Relaxed structures from a DFT study of C on Si's site next to Ge on Si's site in SiC (P63mc); 4H polytype

They can include metastable forms, forms that only their symmetry keeps from distorting, and reference structures, such as a clean host or a free molecule. Many lattices were held, and may come from another functional. Learned potentials proposed many of the starting structures, and made any amorphous part.

A supercell with the defect (49 C, 1 Ge and 46 Si atoms), relaxed in r2SCAN:
96
Lattice="9.2337 5.3311 0 -9.2337 5.3311 0 0 5.3311 10.0772" pbc="T T T"
Si 1.585 2.647 0.023
Si -4.616 2.677 0.002
Si -1.537 2.665 -0.001
Si 0.011 5.324 0.002
Si 3.119 5.302 0.024
Si 6.12 5.296 0.008
Si -6.143 5.381 0.008
Si -3.087 5.38 0.008
C -4.612 7.997 0.018
Si -1.586 7.981 0.009
Si 1.541 7.996 0
Si -0.008 10.656 0.004
C -4.612 7.994 1.703
C -1.537 2.664 1.889
C 1.534 2.662 1.903
C -6.157 5.331 1.892
C -3.075 5.329 1.892
C 0.003 5.327 1.893
C 3.08 5.336 1.902
C 6.156 5.329 1.891
C -1.538 7.994 1.893
C 1.539 7.996 1.89
C 4.618 7.998 1.891
C -0.002 10.66 1.895
Si -0.001 1.774 2.528
Si -4.615 4.444 2.518
Si -1.537 4.441 2.522
Si 1.542 4.442 2.527
Si 4.62 4.425 2.48
Si -6.139 7.117 2.478
Si -3.09 7.113 2.481
Si 0 7.105 2.52
Si 3.08 7.11 2.523
Si 6.159 7.105 2.516
Si -1.54 9.771 2.523
Si 1.54 9.774 2.522
C -1.54 4.44 4.418
C 1.542 4.446 4.421
C -6.141 7.118 4.387
C -3.09 7.11 4.394
C -0.003 7.105 4.413
C 3.08 7.108 4.415
C 6.163 7.102 4.405
C -4.614 9.759 4.392
C -1.538 9.773 4.419
C 1.542 9.773 4.418
C 4.618 9.771 4.41
C 0.001 12.439 4.424
Si -3.082 5.329 5.038
Si -0.002 5.331 5.042
Si 3.086 5.332 5.039
Si -7.688 8 5.035
Si -4.615 7.998 5.036
Si -1.545 7.995 5.034
Si 1.537 7.994 5.038
Si 4.627 7.992 5.019
Si 7.692 7.996 5.049
Si -3.081 10.66 5.037
Si 0.002 10.662 5.044
Si 3.083 10.671 5.026
C -0.009 5.324 6.93
C -4.615 8.009 6.926
C -1.551 7.991 6.929
C 1.496 7.967 6.919
C 4.671 7.967 6.882
C -6.145 10.675 6.94
C -3.082 10.665 6.938
C 0.003 10.66 6.932
C 3.082 10.719 6.911
C 6.148 10.652 6.939
C -1.543 13.327 6.944
C 1.541 13.336 6.93
Si -1.549 6.212 7.56
Si 1.528 6.209 7.561
Si -6.152 8.898 7.559
Si -3.082 8.894 7.558
Si -0.007 8.879 7.557
Ge 3.11 8.87 7.596
Si 6.133 8.864 7.586
Si -1.537 11.549 7.563
Si -4.607 11.583 7.587
Si 1.541 11.559 7.558
Si 4.619 11.569 7.56
Si -0.007 14.215 7.559
C -1.562 6.196 9.456
C 1.53 6.216 9.457
C 5.985 8.788 9.523
C -6.146 8.919 9.455
C -3.086 8.918 9.455
C 0.034 8.877 9.454
C -1.529 11.545 9.458
C 1.564 11.526 9.456
C 4.616 11.563 9.456
C -4.616 11.749 9.523
C -0.03 14.208 9.456
C 3.253 8.786 9.591

A supercell with the defect (49 C, 1 Ge and 46 Si atoms), relaxed in HSE06:
96
Lattice="9.2337 5.3311 0 -9.2337 5.3311 0 0 5.3311 10.0772" pbc="T T T"
Si 1.587 2.647 0.023
Si -4.616 2.677 0.001
Si 0.011 5.324 0.002
Si 3.119 5.299 0.023
Si 6.119 5.293 0.007
Si -6.141 5.384 0.007
Si -3.089 5.383 0.008
C -4.612 7.996 0.017
Si -1.588 7.982 0.008
Si 1.541 7.997 0
Si -0.008 10.656 0.004
C -4.612 7.994 1.691
C -1.537 2.664 1.889
C 1.535 2.662 1.903
C -6.157 5.331 1.892
C -3.075 5.329 1.892
C 0.003 5.328 1.893
C 3.08 5.336 1.902
C 6.156 5.329 1.891
C -1.538 7.994 1.893
C 1.539 7.996 1.89
C 4.618 7.998 1.891
C -0.002 10.66 1.895
Si -0.001 1.775 2.528
Si -4.615 4.444 2.518
Si -1.537 4.441 2.522
Si 1.542 4.442 2.527
Si 4.62 4.423 2.478
Si -6.137 7.117 2.476
Si -3.092 7.113 2.479
Si -0.001 7.105 2.52
Si 3.08 7.109 2.523
Si 6.159 7.105 2.515
Si -1.54 9.771 2.523
Si 1.54 9.774 2.522
C -1.54 4.44 4.418
C 1.542 4.446 4.422
C -6.14 7.119 4.386
C -3.091 7.11 4.393
C -0.003 7.105 4.414
C 3.08 7.108 4.415
C 6.163 7.101 4.405
C -4.614 9.758 4.391
C -1.538 9.773 4.42
C 1.542 9.773 4.418
C 4.618 9.771 4.411
C 0.001 12.439 4.424
Si -3.082 5.329 5.038
Si -0.002 5.33 5.042
Si 3.087 5.332 5.038
Si -7.687 7.999 5.034
Si -4.615 7.998 5.037
Si -1.546 7.995 5.034
Si 1.537 7.994 5.038
Si 4.627 7.992 5.018
Si 7.691 7.996 5.049
Si -3.082 10.66 5.037
Si 0.002 10.662 5.044
Si 3.084 10.672 5.026
C -0.009 5.324 6.93
C -4.615 8.009 6.926
C -1.551 7.991 6.93
C 1.498 7.968 6.921
C 4.669 7.968 6.881
C -6.144 10.675 6.94
C -3.082 10.665 6.938
C 0.003 10.66 6.932
C 3.083 10.716 6.913
C 6.148 10.651 6.94
C -1.544 13.327 6.946
C 1.541 13.336 6.931
Si -1.549 6.212 7.56
Si 1.528 6.209 7.561
Si -6.152 8.898 7.559
Si -3.082 8.894 7.558
Si -0.007 8.879 7.557
Ge 3.111 8.87 7.597
Si 6.132 8.863 7.588
Si -1.537 11.549 7.563
Si -4.607 11.585 7.588
Si 1.541 11.559 7.558
Si 4.619 11.569 7.56
Si -0.007 14.215 7.559
C -1.563 6.195 9.456
C 1.53 6.216 9.457
C 5.976 8.783 9.526
C -6.146 8.921 9.455
C -3.086 8.919 9.455
C 0.036 8.876 9.455
C -1.529 11.545 9.458
C 1.565 11.525 9.456
C 4.616 11.563 9.457
C -4.616 11.76 9.526
C -0.032 14.208 9.456
C 3.261 8.781 9.591
Si -1.537 7.996 10.076

A supercell with the defect (49 C, 1 Ge and 46 Si atoms), relaxed in PBEsol:
96
Lattice="9.2337 5.3311 0 -9.2337 5.3311 0 0 5.3311 10.0772" pbc="T T T"
Si 1.589 2.648 0.022
Si -4.616 2.677 0.001
Si 0.011 5.324 0.002
Si 3.119 5.297 0.023
Si 6.119 5.29 0.007
Si -6.139 5.385 0.006
Si -3.091 5.384 0.006
C -4.612 7.996 0.016
Si -1.59 7.983 0.007
Si 1.541 7.996 -0.001
Si -0.008 10.656 0.004
C -4.612 7.994 1.683
C -1.537 2.664 1.888
C 1.535 2.663 1.904
C -6.156 5.331 1.892
C -3.075 5.329 1.892
C 0.003 5.328 1.893
C 3.08 5.335 1.902
C 6.156 5.329 1.891
C -1.538 7.994 1.893
C 1.539 7.996 1.89
C 4.618 7.998 1.891
C -0.002 10.66 1.895
Si -0.001 1.775 2.529
Si -4.615 4.444 2.518
Si -1.538 4.441 2.522
Si 1.542 4.442 2.528
Si 4.62 4.42 2.477
Si -6.135 7.119 2.475
Si -3.094 7.114 2.478
Si -0.001 7.105 2.52
Si 3.08 7.109 2.523
Si 6.159 7.104 2.515
Si -1.54 9.771 2.524
Si 1.54 9.774 2.522
C -1.54 4.44 4.418
C 1.542 4.446 4.422
C -6.139 7.119 4.385
C -3.091 7.11 4.392
C -0.003 7.106 4.414
C 3.08 7.108 4.415
C 6.164 7.102 4.405
C -4.614 9.757 4.389
C -1.538 9.773 4.42
C 1.542 9.774 4.418
C 4.618 9.771 4.41
C 0.001 12.44 4.425
Si -3.082 5.329 5.038
Si -0.001 5.331 5.042
Si 3.088 5.332 5.039
Si -7.687 7.999 5.034
Si -4.615 7.998 5.038
Si -1.546 7.995 5.034
Si 1.538 7.994 5.039
Si 4.626 7.992 5.018
Si 7.691 7.997 5.05
Si -3.082 10.66 5.037
Si 0.002 10.662 5.044
Si 3.084 10.671 5.026
C -0.009 5.324 6.93
C -4.616 8.008 6.926
C -1.551 7.991 6.929
C 1.5 7.969 6.921
C 4.668 7.969 6.882
C -6.143 10.675 6.941
C -3.083 10.666 6.938
C 0.002 10.66 6.932
C 3.082 10.714 6.913
C 6.148 10.651 6.94
C -1.545 13.328 6.946
C 1.542 13.336 6.93
Si -1.548 6.212 7.56
Si 1.528 6.209 7.561
Si -6.153 8.898 7.559
Si -3.082 8.894 7.558
Si -0.007 8.88 7.557
Ge 3.11 8.87 7.6
Si 6.132 8.864 7.591
Si -1.538 11.549 7.563
Si -4.607 11.584 7.592
Si 1.541 11.559 7.559
Si 4.619 11.569 7.561
Si -0.007 14.215 7.559
C -1.564 6.194 9.456
C 1.53 6.216 9.457
C 5.969 8.779 9.529
C -6.146 8.922 9.455
C -3.086 8.92 9.455
C 0.037 8.876 9.455
C -1.529 11.545 9.457
C 1.566 11.524 9.456
C 4.616 11.563 9.456
C -4.616 11.768 9.529
C -0.032 14.207 9.456
C 3.268 8.777 9.594
Si -1.537 7.996 10.076

A supercell with the defect (49 C, 1 Ge and 46 Si atoms), relaxed in RPBE:
96
Lattice="9.2337 5.3311 0 -9.2337 5.3311 0 0 5.3311 10.0772" pbc="T T T"
Si 1.587 2.648 0.023
Si -4.616 2.677 0.001
Si 0.011 5.324 0.002
Si 3.118 5.299 0.024
Si 6.12 5.292 0.006
Si -6.14 5.383 0.006
Si -3.09 5.382 0.006
C -4.612 7.996 0.018
Si -1.588 7.983 0.007
Si -0.008 10.657 0.004
C -4.611 7.993 1.692
C -1.537 2.664 1.888
C 1.534 2.662 1.904
C -6.156 5.331 1.892
C -3.075 5.329 1.892
C 0.003 5.327 1.893
C 3.08 5.336 1.903
C 6.156 5.329 1.891
C -1.538 7.994 1.893
C 1.539 7.996 1.89
C 4.618 7.998 1.891
C -0.002 10.66 1.895
Si -0.001 1.774 2.529
Si -4.615 4.444 2.518
Si -1.538 4.441 2.522
Si 1.542 4.442 2.528
Si 4.62 4.421 2.48
Si -6.135 7.118 2.477
Si -3.093 7.114 2.481
Si -0.001 7.105 2.52
Si 3.08 7.11 2.524
Si 6.159 7.104 2.515
Si -1.54 9.771 2.524
Si 1.54 9.774 2.522
C -1.54 4.44 4.418
C 1.542 4.446 4.422
C -6.14 7.119 4.385
C -3.091 7.11 4.393
C -0.004 7.105 4.413
C 3.08 7.108 4.415
C 6.164 7.101 4.404
C -4.614 9.758 4.391
C -1.538 9.773 4.42
C 1.542 9.774 4.417
C 4.618 9.771 4.41
C 0.001 12.44 4.425
Si -3.082 5.329 5.038
Si -0.002 5.331 5.042
Si 3.087 5.332 5.039
Si -7.687 7.999 5.034
Si -4.615 7.998 5.038
Si -1.546 7.995 5.034
Si 1.536 7.994 5.037
Si 4.627 7.992 5.017
Si 7.691 7.997 5.049
Si -3.082 10.66 5.037
Si 0.002 10.662 5.044
Si 3.084 10.672 5.025
C -0.009 5.323 6.93
C -4.615 8.009 6.926
C -1.552 7.991 6.929
C 1.494 7.966 6.919
C 4.673 7.966 6.88
C -6.143 10.675 6.941
C -3.082 10.665 6.938
C 0.003 10.66 6.932
C 3.082 10.72 6.911
C 6.148 10.651 6.94
C -1.544 13.328 6.946
C 1.541 13.337 6.93
Si -1.549 6.212 7.56
Si 1.527 6.208 7.561
Si -6.153 8.898 7.559
Si -3.082 8.894 7.559
Si -0.008 8.879 7.557
Ge 3.109 8.871 7.599
Si 6.135 8.864 7.59
Si -1.537 11.549 7.563
Si -4.606 11.582 7.591
Si 1.54 11.56 7.558
Si 4.62 11.57 7.561
Si -0.007 14.215 7.559
C -1.564 6.195 9.456
C 1.53 6.216 9.457
C 5.976 8.783 9.526
C -6.146 8.921 9.455
C -3.086 8.919 9.455
C 0.036 8.876 9.454
C -1.529 11.545 9.457
C 1.566 11.525 9.456
C 4.616 11.563 9.456
C -4.616 11.76 9.526
C -0.031 14.208 9.456
C 3.261 8.781 9.597
Si -1.536 7.996 10.075
Si 1.541 13.327 10.076
